Relaxed point defects in Li3Ga3N4 (I-42m)

Each is one defect in a periodic cell, named by the atoms that it adds and removes. Nearby atoms may have rearranged, and its site needn't be the most stable one. Unless it was free, the lattice is the bulk crystal's, which may come from another functional.

One interstitial Ga atom (Ga31Li30N40, charge +1), loosely relaxed in r2SCAN:
101
Lattice="-9.1901 4.595 0 -4.595 -9.1901 0 4.595 0 9.4209" pbc="T T T"
Li -4.606 -9.177 0.003
Li -4.529 -6.868 0.002
Ga -2.38 -2.292 0.027
Li -2.306 0.01 0
Li -4.61 2.269 0.001
Li -11.344 -0.048 0.086
Li -9.27 2.269 0.051
N -9.936 -1.498 0.915
N -7.868 -3.559 1.128
N -3.721 -3.218 1.108
N -10.414 -5.816 1.172
N -5.724 -5.824 1.15
N -12.549 -3.397 1.168
N -5.882 -1.091 1.156
N -1.237 -1.145 1.19
N -3.423 1.213 1.166
N -8.15 1.173 1.255
Ga -9.735 -0.008 2.138
Ga -4.62 -6.967 2.343
Ga -6.796 -4.675 2.342
Ga -11.459 -4.568 2.345
Ga -2.916 -4.474 2.256
Ga -9.084 -2.599 2.253
Ga -4.751 -2.161 2.354
Ga -0.02 -2.012 2.442
Ga -2.366 0.033 2.359
Ga -6.85 0.092 2.361
Ga -4.585 2.322 2.357
N -8.244 -0.989 3.404
N -8.072 -5.703 3.536
N -10.275 -3.493 3.52
N -5.748 -3.451 3.546
N -3.524 -1.082 3.539
N -1.138 1.097 3.537
N -3.637 -5.701 3.566
N 1.168 -1.006 3.57
N -5.707 1.146 3.552
N -0.919 -3.313 3.694
Li -2.284 -4.565 4.584
Li -9.272 -2.237 4.642
Li -2.286 -9.122 4.72
Li -4.687 -6.863 4.713
Li -2.342 -6.847 4.672
Ga -9.186 -4.586 4.723
Li -6.925 -4.56 4.693
Li -6.925 -2.269 4.707
Li -4.566 -2.291 4.67
Li -2.244 -2.265 4.736
Ga -4.602 0.019 4.74
Li -2.3 -0.004 4.705
Li -6.896 0.064 4.719
Ga 0.005 0.06 4.739
Li -4.58 2.312 4.721
Li -2.324 2.301 4.72
Li -6.838 2.35 4.72
Ga -4.656 -4.576 4.77
Li 0.173 -2.204 4.786
Ga 0.014 -4.504 4.907
N -3.481 -3.48 5.836
N -3.482 -8.022 5.884
N -5.758 -5.712 5.894
N -1.118 -5.69 5.885
N -8.092 -3.453 5.865
N -5.734 -1.1 5.867
N -1.072 -1.073 5.883
N -3.499 1.122 5.904
N -5.705 3.509 5.89
N -7.995 1.156 5.953
Ga -2.323 -4.574 7.036
Ga -4.615 -2.314 7.002
Ga -2.272 -0.004 7.047
Ga -4.606 -6.867 7.071
Ga -6.933 -4.616 7.054
Ga -9.18 -2.297 7.066
Ga 0.011 -2.262 7.085
Ga -6.878 0.007 7.108
Ga 2.299 0.032 7.071
Ga -4.625 2.317 7.087
N -3.349 -1.252 8.139
N -1.166 -7.998 8.249
N -3.399 -5.786 8.236
N -5.776 -3.495 8.177
N -1.176 -3.397 8.202
N -7.945 -1.189 8.274
N 1.179 -1.132 8.252
N -5.809 1.198 8.29
N -1.222 1.192 8.264
N -3.458 3.404 8.274
Li -4.583 -0.149 9.05
Li -4.45 -2.631 9.248
Li 0.019 -4.547 9.324
Ga -2.281 -6.895 9.402
Li -4.578 -4.714 9.408
Li -6.908 -4.613 9.408
Li -2.206 -4.622 9.386
Ga -6.785 -2.336 9.383
Ga -2.283 -2.312 9.394
Li -0.075 -2.133 9.381
Li -2.387 -0.017 9.404
Li -0.03 0.054 9.42
Ga -2.349 2.291 9.408

One interstitial Ga atom (Ga31Li30N40, charge +2, atomic moments summing to 0.7 μB), loosely relaxed in r2SCAN:
101
Lattice="-9.1901 4.595 0 -4.595 -9.1901 0 4.595 0 9.4209" pbc="T T T"
Li -9.189 -6.878 0.017
Li -11.469 -4.62 0.004
Li -4.613 -2.274 0.003
Li -6.911 0.023 0.002
Li -2.299 -0.003 0.012
Li -9.189 2.278 0.013
N -12.56 -3.478 1.15
N -8.049 -3.396 1.144
N -10.333 -1.198 1.142
N -10.354 -5.804 1.171
N -5.756 -5.77 1.22
N -3.427 -3.425 1.223
N -1.208 -1.198 1.174
N -5.82 -1.118 1.15
N -8.024 1.21 1.173
N -3.385 1.199 1.173
Ga -4.599 -4.591 2.192
Ga -7.23 -4.63 2.348
Ga -1.963 -4.554 2.339
Ga -4.564 -7.219 2.361
Ga -11.422 -4.644 2.364
Ga -9.194 -2.297 2.36
Ga -4.629 -1.963 2.365
Ga -6.96 0.048 2.363
Ga -2.296 0.002 2.352
Ga -4.635 2.231 2.359
Ga -9.15 2.362 2.356
N -3.54 -5.644 3.466
N -10.298 -3.48 3.539
N -5.653 -3.544 3.471
N -8.085 -1.118 3.539
N -5.726 1.091 3.55
N -8.148 -5.749 3.573
N -1.044 -3.445 3.571
N -3.465 -1.063 3.57
N 1.131 -1.094 3.551
N -1.124 1.064 3.571
Li -2.307 -9.172 4.713
Li -4.662 -6.899 4.715
Li -2.308 -6.878 4.696
Li -6.904 -4.664 4.708
Li -2.29 -4.537 4.694
Li -9.192 -2.3 4.701
Li -6.882 -2.318 4.691
Li -4.528 -2.294 4.711
Li -2.26 -2.274 4.716
Li 0.045 -2.304 4.717
Li -6.883 -0.025 4.704
Li -2.295 -0.001 4.732
Li -6.893 2.295 4.732
Li -4.647 2.301 4.725
Li -2.334 2.272 4.719
Ga -9.22 -4.594 4.755
Ga -9.164 -0.005 4.757
Ga -4.6 0.023 4.756
Ga 0.01 -0.021 4.758
Ga -4.599 -4.596 4.931
N -3.485 -8.056 5.881
N -5.738 -5.738 5.914
N -1.124 -5.706 5.875
N -8.064 -3.49 5.864
N -3.451 -3.453 5.906
N 1.126 -3.488 5.905
N -5.7 -1.137 5.867
N -1.11 -1.115 5.893
N -3.487 1.121 5.897
N -5.725 3.485 5.904
Ga -9.186 -2.319 7.047
Ga -4.6 -6.919 7.088
Ga -6.921 -4.592 7.084
Ga -2.288 -4.598 7.067
Ga -4.6 -2.276 7.08
Ga 0.001 -2.282 7.063
Ga -6.869 -0.01 7.051
Ga -2.296 0.006 7.077
Ga 2.295 0.004 7.069
Ga -4.59 2.304 7.076
N -3.4 -5.773 8.25
N -5.777 -3.418 8.243
N -1.202 -3.384 8.241
N -7.979 -1.222 8.224
N -1.174 -8.005 8.253
N -3.413 -1.176 8.252
N 1.175 -1.183 8.26
N -5.785 1.17 8.255
N -1.184 1.184 8.257
N -3.417 3.407 8.256
Li 0.005 -4.601 9.052
Ga -2.3 -6.9 9.375
Li 0.022 -6.924 9.412
Li -4.607 -4.601 9.379
Li -2.308 -4.571 9.417
Ga -6.88 -2.32 9.407
Li -4.594 -2.301 9.41
Ga -2.309 -2.277 9.408
Ga 2.306 -2.293 9.371
Li -6.885 -0.027 9.405
Li -4.581 0.003 9.388
Li -0.003 0.026 9.392
Ga -2.297 2.298 9.411
Li -4.593 4.563 9.391

N in place of one Li atom (Ga30Li29N41, charge +2), loosely relaxed in r2SCAN:
100
Lattice="-9.1901 4.595 0 -4.595 -9.1901 0 4.595 0 9.4209" pbc="T T T"
Li -4.593 -0.017 0
N -10.26 -5.871 1.141
N -8.072 -3.35 1.146
N -10.53 -1.253 1.119
N -3.718 -7.689 1.155
N -5.914 -5.609 1.199
N -3.418 -3.363 1.155
N -5.794 -1.176 1.152
N -1.141 -1.159 1.151
N -8.003 1.183 1.153
N -3.316 1.186 1.15
N -12.746 -4.226 1.289
Ga -2.362 -4.56 2.323
Ga -9.246 -2.284 2.337
Ga -4.612 -2.267 2.339
Ga -6.896 -0.008 2.332
Ga -2.275 -0.013 2.338
Ga -9.198 2.249 2.33
Ga -7.019 -4.441 2.369
Ga -4.443 2.194 2.357
Ga -4.977 -6.52 2.509
Ga -11.105 -5.048 2.589
N -3.55 -5.655 3.522
N -10.306 -3.54 3.528
N -1.134 -3.487 3.499
N -5.73 -3.443 3.542
N -8.121 -1.111 3.507
N -3.48 -1.085 3.516
N 1.129 -1.127 3.54
N -5.702 1.129 3.513
N -1.118 1.164 3.524
N -8.084 -5.686 3.552
Li -2.312 -6.867 4.66
Li -6.896 -4.579 4.697
Li -2.322 -4.563 4.693
Ga -0.025 -4.594 4.692
Li -9.191 -2.298 4.727
Li -6.907 -2.277 4.726
Li -4.613 -2.256 4.679
Li -2.311 -2.27 4.679
Li -0.046 -2.289 4.694
Li -6.911 -0.006 4.664
Ga -4.596 0.023 4.691
Li -2.31 0.032 4.693
Ga 0.004 0.037 4.702
Li -4.629 2.315 4.697
Li -2.311 -9.096 4.771
Li -6.905 -6.867 4.764
Li -4.562 -6.868 4.751
Ga -9.173 -4.596 4.791
Ga -4.624 -4.534 4.754
Li -6.893 2.291 4.774
N 1.086 -3.456 5.841
N -1.118 -1.084 5.844
N -3.49 -8.054 5.875
N -5.705 -5.69 5.885
N -1.142 -5.695 5.853
N -8.08 -3.46 5.904
N -3.487 -3.44 5.871
N -5.708 -1.075 5.865
N -3.489 1.13 5.875
N -5.721 3.486 5.896
Ga -6.901 -4.597 7.033
Ga -2.303 -4.58 7.047
Ga -0.024 -2.282 7.045
Ga -4.561 -2.239 7.022
Ga -2.292 0.022 7.045
Ga -6.881 0.093 6.997
Ga -4.577 -6.866 7.074
Ga -0.046 -6.853 7.112
Ga 2.255 0.002 7.062
Ga -4.589 2.293 7.054
N -8.046 -1.056 8.13
N -1.214 -7.998 8.192
N -3.375 -5.775 8.241
N -5.801 -3.415 8.229
N -1.211 -3.387 8.226
N -3.428 -1.162 8.233
N 1.166 -1.175 8.236
N -5.783 1.216 8.239
N -1.161 1.176 8.234
N -3.354 3.404 8.243
Li -9.278 -4.636 9.066
Ga -6.877 -2.12 9.07
Li -4.497 -6.944 9.405
Ga -2.152 -6.847 9.396
Li -6.708 -4.65 9.404
Li -0.055 -4.664 9.392
Li -4.541 -4.611 9.389
Li -2.352 -4.545 9.41
Li 2.21 -4.503 9.387
Li -4.626 -2.315 9.406
Ga -2.314 -2.273 9.396
Li -0.018 -2.326 9.403
Ga 2.295 -2.254 9.392
Li -4.624 0.005 9.389
Li -2.307 -0.007 9.396
Li 2.269 0.044 9.401
Li -4.57 2.3 9.411
Ga -2.264 2.255 9.397

N in place of one Li atom (Ga30Li29N41, charge +4), loosely relaxed in r2SCAN:
100
Lattice="-9.1901 4.595 0 -4.595 -9.1901 0 4.595 0 9.4209" pbc="T T T"
Li -4.569 -4.478 0.026
Li -4.691 -0.01 0.021
Ga -6.929 -6.837 0.213
N -4.943 -8.843 0.456
N -3.826 -8.23 1.039
N -0.973 -0.768 1.043
N -10.404 -5.801 1.127
N -8.03 -3.42 1.143
N -10.485 -1.285 1.133
N -7.992 1.176 1.132
N -5.778 -5.695 1.215
N -3.299 -3.296 1.155
N -5.785 -1.204 1.16
N -3.469 1.204 1.22
Ga -2.289 -4.593 2.327
Ga -9.227 -2.335 2.302
Ga -4.582 -2.272 2.347
Ga -6.872 -0.055 2.338
Ga -11.426 -4.771 2.387
Ga -6.943 -4.494 2.38
Ga -8.99 2.171 2.416
Ga -4.66 2.325 2.382
Ga -4.744 -6.753 2.456
Ga -2.41 0.155 2.455
N -8.088 -5.698 3.537
N -3.471 -5.711 3.513
N -10.345 -3.521 3.477
N -5.676 -3.477 3.529
N -1.081 -3.48 3.486
N -8.101 -1.141 3.492
N -3.464 -1.095 3.519
N -5.725 1.102 3.531
N 1.127 -1.143 3.552
N -1.127 1.142 3.561
Li -9.239 -2.323 4.61
Li -2.297 -9.146 4.666
Li -2.29 -6.907 4.701
Ga -9.201 -4.596 4.703
Li -6.872 -4.618 4.702
Ga -4.578 -4.593 4.72
Li -2.275 -4.595 4.696
Li -6.879 -2.307 4.66
Li -4.579 -2.298 4.702
Li -2.287 -2.306 4.67
Li -0.02 -2.303 4.725
Ga -9.166 -0.009 4.664
Li -6.895 -0.036 4.681
Ga -4.601 0.002 4.708
Ga -0.017 -0.02 4.691
Li -6.885 2.269 4.719
Li -4.585 2.284 4.707
Li -4.553 -6.905 4.755
Li -2.307 -0.028 4.756
Li -2.294 2.299 4.764
N -3.459 -8.135 5.883
N -5.654 -5.734 5.88
N -1.069 -5.734 5.867
N -8.067 -3.491 5.86
N -3.449 -3.507 5.881
N 1.106 -3.481 5.872
N -5.707 -1.112 5.876
N -1.118 -1.128 5.865
N -3.476 1.091 5.866
N -5.7 3.471 5.882
Ga -8.89 -2.096 6.882
Ga 2.111 -0.29 6.913
Ga -6.853 -4.66 7.04
Ga -0.109 -2.375 7.039
Ga -4.56 -2.302 7.038
Ga -6.808 0.099 7.016
Ga -4.515 2.287 7.046
Ga -4.575 -6.956 7.076
Ga -2.274 -4.64 7.064
Ga -2.303 -0.023 7.064
N -5.794 -3.457 8.219
N -3.423 -1.199 8.242
N 1.115 -1.207 8.232
N -7.976 -1.097 8.219
N -1.161 1.135 8.238
N -5.727 1.232 8.243
N -3.347 3.357 8.162
N -3.308 -5.902 8.258
N -1.199 -3.435 8.26
N -0.957 -8.232 8.872
Ga -6.872 -2.285 9.229
Ga 2.296 -2.286 9.275
Ga -2.283 2.261 9.339
Li 0.001 -6.614 9.386
Li -7.049 -4.64 9.374
Li -4.62 -4.628 9.403
Li -2.302 -4.578 9.411
Li -4.599 -2.339 9.392
Ga -2.315 -2.303 9.412
Li -0.02 -2.264 9.417
Li -6.857 0.023 9.41
Li -4.596 0.005 9.404
Li -2.335 -0.025 9.407
Li 2.019 0.019 9.396
Li -0.011 2.26 9.412
Li -4.548 2.451 9.391

N in place of one Li atom (Ga30Li29N41, charge -2), loosely relaxed in r2SCAN:
100
Lattice="-9.1901 4.595 0 -4.595 -9.1901 0 4.595 0 9.4209" pbc="T T T"
Ga -6.635 -6.891 0.027
Li -4.629 -4.749 0.014
Li -6.969 -4.576 0.002
Li -9.222 0.028 0.014
Li -4.563 -0.028 0.008
N -4.12 -7.465 0.976
N -12.252 -3.891 1.049
N -10.237 -5.881 1.152
N -5.981 -5.553 1.246
N -3.436 -3.406 1.157
N -8.11 -3.32 1.155
N -10.487 -1.187 1.169
N -5.8 -1.19 1.153
N -1.173 -1.196 1.158
N -7.993 1.196 1.154
N -3.303 1.17 1.153
Ga -2.353 -4.589 2.339
Ga -9.298 -2.261 2.348
Ga -4.61 -2.294 2.342
Ga -6.901 -0.001 2.335
Ga -2.235 0.01 2.333
Ga -4.486 2.248 2.328
Ga -9.182 2.306 2.338
Ga -4.846 -6.618 2.381
Ga -11.351 -4.757 2.375
Ga -7.044 -4.458 2.366
N -1.127 -3.475 3.516
N -8.109 -1.097 3.524
N -3.479 -1.109 3.511
N -5.693 1.108 3.507
N -8.1 -5.685 3.568
N -3.532 -5.646 3.569
N -10.296 -3.497 3.574
N -5.747 -3.429 3.557
N 1.114 -1.155 3.568
N -1.167 1.142 3.582
Li -2.321 -9.165 4.696
Li -4.593 -6.885 4.701
Li -2.314 -6.877 4.692
Li -6.899 -4.601 4.698
Ga -4.617 -4.551 4.739
Li -2.32 -4.564 4.699
Ga -0.021 -4.584 4.705
Li -9.19 -2.295 4.746
Li -6.909 -2.277 4.731
Li -4.606 -2.269 4.695
Li -2.303 -2.285 4.686
Li -0.01 -2.291 4.702
Li -6.904 0.011 4.685
Ga -4.59 0.007 4.675
Li -2.315 0.009 4.698
Ga -0.016 0.014 4.668
Li -6.904 2.296 4.707
Li -4.639 2.312 4.687
Li -2.314 2.308 4.749
Ga -9.202 -4.587 4.766
N -3.506 -8.082 5.843
N 1.101 -3.458 5.85
N -5.702 -1.078 5.842
N -5.699 -5.698 5.877
N -1.129 -5.691 5.861
N -8.08 -3.472 5.885
N -3.485 -3.444 5.872
N -1.124 -1.11 5.861
N -3.491 1.112 5.86
N -5.731 3.46 5.871
Ga -6.897 -4.57 7.042
Ga -4.616 -2.272 7.049
Ga -6.886 0.03 7.031
Ga -2.295 0.01 7.046
Ga 2.257 -0.007 7.038
Ga -4.564 -6.887 7.058
Ga -2.304 -4.601 7.057
Ga -0.021 -2.305 7.057
Ga -4.58 2.297 7.054
Ga -0.012 -6.875 7.157
N -1.233 -8.048 8.129
N -7.979 -1.11 8.132
N -3.362 -5.794 8.229
N -5.79 -3.369 8.177
N -1.227 -3.4 8.239
N 1.165 -1.209 8.239
N -3.437 -1.148 8.236
N -5.773 1.206 8.241
N -1.151 1.161 8.234
N -3.356 3.37 8.185
Li -6.622 -4.676 9.316
Li -4.442 -6.935 9.401
Li -4.545 -4.588 9.388
Li 2.253 -4.614 9.382
Li -9.122 -4.459 9.359
Li -0.032 -2.375 9.404
Ga -7.122 -2.317 9.414
Li -4.746 -2.27 9.41
Ga -2.357 -2.278 9.399
Ga 2.295 -2.298 9.418
Li -2.301 0.006 9.395
Li 2.354 0.014 9.383
Ga -2.247 2.286 9.409
Li -4.564 2.396 9.402

N in place of one Li atom (Ga30Li29N41, charge -4), relaxed in r2SCAN:
100
Lattice="-9.1901 4.595 0 -4.595 -9.1901 0 4.595 0 9.4209" pbc="T T T"
Li -4.572 -8.886 0.006
N -4.607 -6.906 0.011
Li -4.624 -4.911 0.009
Ga -11.821 -2.283 0.012
Li -9.398 -2.257 0.038
Ga -6.988 -2.305 0.003
Ga -2.299 -2.3 -0.001
Li -4.593 -0.071 0.009
Li -9.191 0.059 0.018
Li -11.413 -4.574 0.081
Li -6.987 -4.619 0.079
N -3.333 1.135 1.146
N -10.227 -5.868 1.169
N -3.417 -3.408 1.174
N -8.15 -3.311 1.2
N -5.817 -1.214 1.162
N -1.173 -1.191 1.154
N -10.443 -1.127 1.193
N -7.963 1.202 1.157
N -6.073 -5.572 1.411
N -12.302 -3.599 1.417
Ga -4.605 -6.885 2.026
Ga -2.319 -4.571 2.349
Ga -6.898 -0.014 2.349
Ga -2.273 -0.024 2.304
Ga -9.169 2.295 2.343
Ga -4.453 2.253 2.335
Ga -11.278 -4.717 2.433
Ga -4.623 -2.319 2.353
Ga -9.305 -2.231 2.413
Ga -7.077 -4.451 2.452
N -3.479 -5.665 3.504
N -1.097 -3.462 3.541
N -3.468 -1.133 3.505
N -5.68 1.092 3.501
N -1.14 1.08 3.458
N -8.136 -5.689 3.635
N -5.752 -3.4 3.607
N -8.092 -1.096 3.573
N -8.04 3.412 3.552
N -10.238 -3.485 3.665
Li -4.608 -6.9 4.513
Ga -0.021 -0.013 4.586
Li -2.306 -9.167 4.704
Li -6.882 -6.891 4.657
Li -2.301 -6.883 4.722
Ga -4.601 -4.588 4.667
Li -2.305 -4.58 4.709
Li -4.587 -2.28 4.717
Li -2.296 -2.301 4.694
Li 0.025 -2.291 4.708
Li -6.887 -0.011 4.688
Ga -4.555 0.004 4.654
Li -2.29 -0.002 4.672
Li -6.886 2.275 4.663
Li -4.642 2.298 4.693
Li -6.892 -4.608 4.76
Ga -0.01 -4.588 4.755
Li -6.895 -2.278 4.812
Ga -9.187 -4.591 4.865
Li -9.174 -2.298 4.903
N -3.559 -8.117 5.772
N -5.681 -5.724 5.848
N 1.128 -3.424 5.833
N -5.635 -1.057 5.83
N -1.128 -1.127 5.848
N -1.133 -5.671 5.911
N -3.506 -3.463 5.872
N -3.451 1.127 5.853
N -5.743 3.395 5.856
N -8.04 -3.499 5.976
Ga -4.543 -6.904 7.004
Ga 2.12 -0.155 6.981
Ga -2.284 -0.004 7.035
Ga -6.74 0.149 6.996
Ga -6.827 -4.579 7.094
Ga -2.336 -4.618 7.07
Ga -0.07 -2.377 7.059
Ga -4.635 -2.286 7.075
Ga -4.528 2.36 7.066
Ga 0.008 -6.903 7.395
N -1.448 -8.217 7.988
N -7.752 -0.975 8.022
N -3.377 -5.803 8.221
N 1.083 -1.305 8.245
N -3.44 -1.152 8.241
N -1.142 1.151 8.224
N -5.801 -3.391 8.253
N -1.278 -3.434 8.256
N -5.684 1.292 8.252
N -3.313 3.424 8.254
Li 2.262 -0.001 9.323
Li -4.396 -6.947 9.384
Ga -1.969 -6.903 9.405
Li -4.591 -4.595 9.385
Li -0.051 -2.486 9.413
Li -6.861 0.001 9.359
Li -2.298 -0.003 9.395
Ga -2.199 2.293 9.413
Li -4.545 2.473 9.41

N in place of one Li atom (Ga30Li29N41, charge +1, atomic moments summing to 0.8 μB), loosely relaxed in r2SCAN:
100
Lattice="-9.1901 4.595 0 -4.595 -9.1901 0 4.595 0 9.4209" pbc="T T T"
Li -11.335 -4.641 0.006
N -3.654 -7.57 1.083
N -10.262 -5.876 1.15
N -8.081 -3.348 1.147
N -10.51 -1.225 1.124
N -1.146 -1.165 1.149
N -3.318 1.183 1.146
N -5.922 -5.602 1.195
N -3.422 -3.372 1.153
N -5.796 -1.177 1.151
N -7.999 1.188 1.156
N -12.672 -4.134 1.348
Ga -2.349 -4.562 2.325
Ga -9.261 -2.281 2.335
Ga -4.612 -2.274 2.339
Ga -6.898 -0.006 2.334
Ga -2.263 -0.009 2.335
Ga -9.192 2.265 2.344
Ga -4.895 -6.571 2.425
Ga -7.012 -4.459 2.364
Ga -4.453 2.204 2.352
Ga -11.183 -5.03 2.56
N -3.541 -5.655 3.521
N -10.32 -3.543 3.524
N -1.135 -3.483 3.507
N -5.735 -3.442 3.541
N -8.121 -1.112 3.51
N -3.477 -1.092 3.513
N -5.698 1.121 3.514
N -1.105 1.153 3.508
N -8.088 -5.687 3.553
N 1.139 -1.179 3.587
Li -6.898 -6.873 4.738
Li -4.574 -6.877 4.719
Li -2.318 -6.875 4.66
Li -6.899 -4.582 4.699
Li -2.325 -4.566 4.692
Ga -0.025 -4.594 4.694
Ga -4.624 -4.547 4.735
Li -9.2 -2.3 4.726
Li -6.91 -2.278 4.721
Li -4.614 -2.263 4.683
Li -2.31 -2.273 4.685
Li -0.029 -2.299 4.703
Li -6.91 -0.003 4.669
Ga -4.591 0.017 4.691
Li -2.301 0.034 4.686
Ga 0.008 0.021 4.68
Li -4.628 2.312 4.699
Li -2.313 -9.128 4.769
Ga -9.182 -4.595 4.776
Li -6.898 2.283 4.776
N 1.086 -3.463 5.847
N -1.117 -1.088 5.845
N -3.492 -8.063 5.866
N -5.709 -5.693 5.881
N -1.144 -5.697 5.854
N -8.085 -3.46 5.899
N -3.496 -3.445 5.873
N -5.708 -1.078 5.859
N -3.484 1.13 5.869
N -5.717 3.484 5.898
Ga -6.905 -4.594 7.041
Ga -2.308 -4.582 7.046
Ga -4.585 -2.251 7.033
Ga -0.022 -2.284 7.047
Ga -2.294 0.013 7.041
Ga -6.882 0.086 7.003
Ga -4.578 -6.873 7.061
Ga -0.038 -6.845 7.119
Ga 2.264 0.004 7.063
Ga -4.584 2.299 7.058
N -8.036 -1.041 8.117
N -1.203 -8.002 8.199
N -3.382 -5.778 8.237
N -5.818 -3.403 8.237
N -1.218 -3.387 8.227
N -3.433 -1.161 8.232
N 1.169 -1.178 8.237
N -5.777 1.219 8.24
N -1.163 1.174 8.23
N -3.363 3.407 8.243
Li -9.242 -4.604 9.147
Ga -6.947 -2.148 9.133
Li -4.499 -6.942 9.401
Ga -2.152 -6.847 9.398
Li -0.055 -4.665 9.387
Li -4.56 -4.607 9.389
Li -2.363 -4.547 9.409
Li 2.224 -4.512 9.383
Li -4.652 -2.301 9.409
Ga -2.326 -2.273 9.398
Li -0.021 -2.33 9.401
Ga 2.299 -2.259 9.401
Li -4.626 0.008 9.402
Li -2.31 -0.003 9.395
Li 0.005 -0.018 9.419
Li 2.284 0.039 9.402
Li -4.57 2.31 9.418
Ga -2.263 2.263 9.395

N in place of one Li atom (Ga30Li29N41, charge +3, atomic moments summing to 0.8 μB), loosely relaxed in r2SCAN:
100
Lattice="-9.1901 4.595 0 -4.595 -9.1901 0 4.595 0 9.4209" pbc="T T T"
Li -4.575 -4.48 0.028
Li -4.683 -0.002 0.026
Ga -6.904 -6.865 0.178
N -4.878 -8.907 0.319
N -3.807 -8.155 1.027
N -1.035 -0.783 1.034
N -10.411 -5.794 1.13
N -8.035 -3.416 1.148
N -10.486 -1.284 1.14
N -7.999 1.181 1.134
N -5.788 -5.695 1.217
N -3.299 -3.299 1.157
N -5.79 -1.201 1.162
N -3.471 1.212 1.223
Ga -2.294 -4.597 2.332
Ga -9.226 -2.33 2.314
Ga -4.579 -2.271 2.349
Ga -6.878 -0.044 2.343
Ga -4.719 -6.801 2.418
Ga -11.436 -4.745 2.38
Ga -6.932 -4.513 2.37
Ga -2.364 0.133 2.423
Ga -9.019 2.191 2.403
Ga -4.651 2.32 2.375
N -8.088 -5.698 3.537
N -3.472 -5.717 3.51
N -10.342 -3.521 3.489
N -5.679 -3.473 3.53
N -1.085 -3.484 3.494
N -8.101 -1.137 3.501
N -3.459 -1.096 3.515
N 1.121 -1.135 3.545
N -5.727 1.103 3.534
N -1.117 1.137 3.572
Li -9.221 -2.322 4.642
Li -4.554 -6.901 4.74
Li -2.288 -6.914 4.7
Li -11.484 -4.582 4.692
Ga -9.195 -4.603 4.707
Li -6.874 -4.616 4.697
Ga -4.577 -4.595 4.706
Li -2.281 -4.607 4.701
Li -6.88 -2.306 4.674
Li -4.58 -2.3 4.703
Li -2.287 -2.306 4.679
Li -0.018 -2.306 4.722
Ga -9.17 -0.016 4.687
Li -6.893 -0.028 4.687
Ga -4.596 -0.003 4.699
Li -2.299 -0.024 4.739
Ga -0.005 -0.013 4.713
Li -6.886 2.271 4.727
Li -4.582 2.282 4.703
Li -2.287 2.295 4.75
N -3.441 -8.125 5.898
N -5.653 -5.732 5.873
N -1.078 -5.746 5.883
N -8.064 -3.495 5.864
N -3.454 -3.504 5.88
N 1.105 -3.485 5.875
N -5.706 -1.114 5.874
N -1.112 -1.127 5.869
N -3.473 1.085 5.86
N -5.695 3.465 5.884
Ga -6.843 -4.657 7.034
Ga -4.573 -2.303 7.044
Ga -0.072 -2.349 7.049
Ga -8.971 -2.19 6.958
Ga 2.215 -0.205 6.993
Ga -6.833 0.066 7.027
Ga -4.525 2.268 7.039
Ga -4.565 -6.945 7.073
Ga -2.277 -4.632 7.068
Ga -2.301 -0.024 7.061
N -3.324 3.329 8.136
N -5.805 -3.449 8.222
N -3.424 -1.197 8.243
N 1.136 -1.194 8.235
N -7.99 -1.116 8.224
N -1.158 1.137 8.237
N -5.736 1.224 8.24
N -3.323 -5.882 8.26
N -1.193 -3.425 8.259
N -1.006 -8.186 8.73
Ga -6.911 -2.313 9.271
Ga 2.319 -2.269 9.297
Ga -2.276 2.256 9.348
Li -0.023 -6.614 9.398
Li -7.105 -4.646 9.375
Li -4.635 -4.618 9.402
Li -2.313 -4.588 9.415
Li -4.616 -2.325 9.395
Ga -2.316 -2.307 9.413
Li -0.008 -2.257 9.418
Li -6.867 0.016 9.407
Li -4.602 0.017 9.403
Li -2.337 -0.028 9.407
Li 2.026 0.03 9.417
Li 0.001 2.279 9.415
Li -4.546 2.51 9.387
